Relaxed point defects in YbNi4As2 (P42/mnm)

Each is one defect in a periodic cell, named by the atoms that it adds and removes. Nearby atoms may have rearranged, and its site needn't be the most stable one. Unless it was free, the lattice is the bulk crystal's, which may come from another functional.

One interstitial H atom (As8HNi16Yb4), relaxed in r2SCAN with the lattice free:
29
Lattice="0 0 -7.4374 -7.227 0 18.5935 0 7.2269 -18.5935" pbc="T T T"
Yb -0.003 7.22 -22.311
Ni -0.616 4.732 -16.738
Ni -2.502 6.59 -16.725
As -2.03 5.183 -14.885
Ni -0.616 4.803 -13.042
Ni -2.489 6.602 -13.026
As -2.055 5.219 -11.151
Ni -4.239 6.112 -11.167
Ni -1.193 2.985 -11.131
Ni -1.123 2.985 -7.435
Ni -4.226 6.099 -7.429
Yb -7.216 7.218 -7.436
As -1.609 1.547 -5.585
Yb -3.608 3.613 -5.582
As -5.646 5.64 -5.57
As -1.573 1.571 -1.851
Yb -3.611 3.599 -1.863
As -5.61 5.664 -1.866
Ni -2.98 1.099 -0.011
Ni -6.026 4.226 0.025
Ni -2.992 1.112 3.727
As -5.189 2.028 3.708
Ni -6.096 4.226 3.721
Ni -4.73 0.609 5.568
Ni -6.603 2.409 5.551
H -7.223 3.606 6.507
As -5.164 1.992 7.442
Ni -4.717 0.621 9.306
Ni -6.603 2.479 9.292
